Relaxed structures from a DFT study of a stack of amorphous SiO2 between W(110) electrodes with 1.8 more O per nm²

They can include metastable forms and reference structures, such as a clean host or a free molecule. Learned potentials proposed many of the starting structures, and made any amorphous part.

A periodic cell (O88Si42W80), relaxed in r2SCAN:
210
Lattice="10.3903 0 0 -0.9665 10.9352 0 -0.2517 0.1854 28.5245" pbc="T T T"
W 4.745 1.233 0.043
W 7.145 3.409 0.014
W 1.37 10.19 0.006
W 9.17 10.767 0.038
W 9.829 2.641 0.057
W 1.878 4.677 0.077
W 6.994 6.117 0.087
W 1.546 7.507 0.069
W 9.427 8.03 0.087
W 4.08 9.545 0.073
W 3.531 0.314 2.206
W 0.902 0.951 2.219
W 8.621 1.656 2.179
W 5.972 2.372 2.222
W 3.325 3.025 2.219
W 0.651 3.676 2.216
W 8.402 4.377 2.212
W 5.714 5.078 2.207
W 3.081 5.768 2.214
W 0.426 6.411 2.231
W 8.159 7.095 2.198
W 5.485 7.821 2.223
W 2.837 8.513 2.223
W 0.184 9.164 2.241
W 7.9 9.845 2.19
W 5.249 10.566 2.253
W 7.176 3.364 4.447
W 9.597 5.419 4.431
W 4.271 6.794 4.445
W 6.703 8.831 4.441
W 7.414 0.641 4.467
W 4.761 1.32 4.474
W 2.112 1.994 4.454
W 9.835 2.673 4.472
W 4.507 4.056 4.468
W 1.864 4.728 4.458
W 6.936 6.092 4.456
W 1.631 7.463 4.461
W 9.362 8.157 4.454
W 4.025 9.539 4.472
W 1.379 10.205 4.467
W 9.114 10.888 4.453
W 3.564 0.281 6.733
W 0.892 0.965 6.723
W 8.631 1.671 6.72
W 3.318 3.025 6.716
W 0.65 3.705 6.661
W 8.379 4.385 6.699
W 5.725 5.076 6.68
W 3.044 5.761 6.731
W 0.414 6.423 6.696
W 8.153 7.141 6.659
W 5.466 7.818 6.659
W 2.825 8.491 6.691
W 0.2 9.136 6.707
W 7.93 9.894 6.675
W 5.248 10.559 6.734
W 5.964 2.346 6.759
W 4.24 6.869 8.746
W 2.006 1.998 8.831
W 9.632 5.388 8.791
W 6.947 6.144 8.842
W 6.716 8.808 8.8
W 9.786 2.706 8.928
W 7.18 3.406 8.85
W 1.85 4.734 8.889
W 9.366 8.151 8.888
W 1.46 10.115 8.876
W 9.136 10.789 8.88
W 4.749 1.328 9.04
W 4.464 4.02 9.039
W 4.1 9.49 8.956
W 7.398 0.624 9.06
W 1.62 7.476 9.208
O 2.998 0.693 10.048
O 0.422 1.487 10.35
O 6.208 4.631 10.315
O 8.225 2.49 10.476
O 3.168 4.761 10.627
O 4.528 2.665 10.728
Si 7.576 7.797 10.939
Si 6.064 9.902 10.935
O 1.421 7.383 11.145
O 9.217 7.544 11.286
O 4.418 9.674 11.393
Si 6.912 5.574 11.521
Si 3.45 3.497 11.639
Si 0.745 1.895 11.924
O 2.099 2.73 12.009
Si 8.39 3.04 12.03
O 6.929 8.912 12.014
O 8.092 4.626 12.119
Si 0.197 7.567 12.182
O 9.916 2.792 12.464
O 5.784 5.881 12.631
O 0.868 0.613 12.854
O 0.147 9.015 12.86
Si 3.861 10.067 12.879
O 2.309 10.453 12.885
O 7.39 2.298 13.028
O 4.044 3.977 13.055
O 5.625 0.451 13.304
Si 0.801 10.35 13.428
O 0.273 6.522 13.453
Si 4.854 5.186 13.745
O 4.199 8.876 13.905
Si 6.775 1.24 14.071
O 3.889 6.29 14.378
O 7.914 0.215 14.597
O 5.742 4.608 14.931
Si 3.606 7.777 14.912
O 2.005 7.889 14.916
Si 0.674 6.967 14.978
O 0.708 10.367 15.039
O 6.106 2.011 15.324
O -0.431 7.966 15.593
Si 6.08 3.478 16.004
O 0.92 5.785 16.036
Si -0.138 9.477 16.103
Si 7.526 11.032 16.105
O 8.794 10.096 16.251
O 4.193 8.061 16.384
O 7.588 3.855 16.456
O 8.907 1.56 16.579
O -0.14 3.646 16.911
O 6.396 10.423 17.058
Si 8.791 3.033 17.154
O 4.985 3.465 17.192
Si 0.926 4.783 17.299
O 2.439 4.235 17.444
O 0.661 9.473 17.498
O 5.102 0.344 18.034
Si 4.169 7.877 17.987
Si 3.691 3.53 18.177
O 4.836 6.438 18.285
Si 5.506 10.478 18.371
O 2.643 8.048 18.537
O 3.223 2.052 18.63
O 8.382 2.975 18.7
O 0.429 5.394 18.727
O 5.107 8.957 18.745
Si 1.458 9.132 18.85
Si 4.041 0.783 19.186
O 4.165 4.309 19.524
O 6.727 4.975 19.546
O 2.077 10.492 19.474
O 7.201 0.282 19.622
Si 5.209 5.548 19.587
Si 7.788 3.806 19.941
O 0.417 8.57 19.945
Si 0.192 5.011 20.294
O 4.916 1.159 20.503
O 9.084 4.48 20.62
O 1.327 3.929 20.737
Si 6.508 1.175 20.805
O 7.047 2.704 20.86
O 4.968 6.469 20.878
O 0.358 6.302 21.223
Si 0.263 7.891 21.405
O 4.099 8.756 21.989
Si 5.091 7.469 22.134
O 9.239 8.303 22.069
O 6.845 0.51 22.235
Si 1.951 3.637 22.206
O 2.869 2.305 22.299
O 6.646 7.856 22.305
O 1.494 8.283 22.361
O 2.383 10.711 22.568
O 2.865 4.877 22.67
O 9.259 1.467 22.828
Si 2.755 9.169 22.815
Si 7.967 8.41 23.056
O 0.685 3.42 23.208
Si 8.053 0.476 23.299
Si 2.826 1.074 23.364
O 4.577 6.7 23.447
O 7.682 9.935 23.463
O 1.255 0.933 23.812
Si 0.068 2.04 23.779
Si 3.767 5.391 23.897
O 4.882 4.307 24.349
O 8.284 7.611 24.431
O 2.991 8.911 24.391
O 3.746 1.259 24.688
O 7.532 0.993 24.755
O 7.359 3.603 24.926
O 2.811 5.737 25.133
O 9.727 2.361 25.199
Si 6.075 4.451 25.422
Si 8.134 2.306 25.485
O 6.546 6.001 25.556
Si 7.907 6.857 25.797
Si 2.569 8.872 25.931
Si 3.379 1.035 26.292
O 1.578 7.612 26.307
O 1.816 10.297 26.298
O 1.928 1.858 26.427
O 9.108 5.933 26.361
Si 2.21 6.003 26.617
O 3.907 8.588 26.84
O 5.574 3.894 26.858
O 7.945 2.32 27.126
O 7.555 7.877 27.071
O 7.301 10.591 27.361
W 1.797 2.179 28.302
W 9.408 5.52 28.256
W 7.098 0.83 28.51
W 4.27 4.346 28.49
W 4.089 6.994 28.515
W 6.464 9.087 28.502
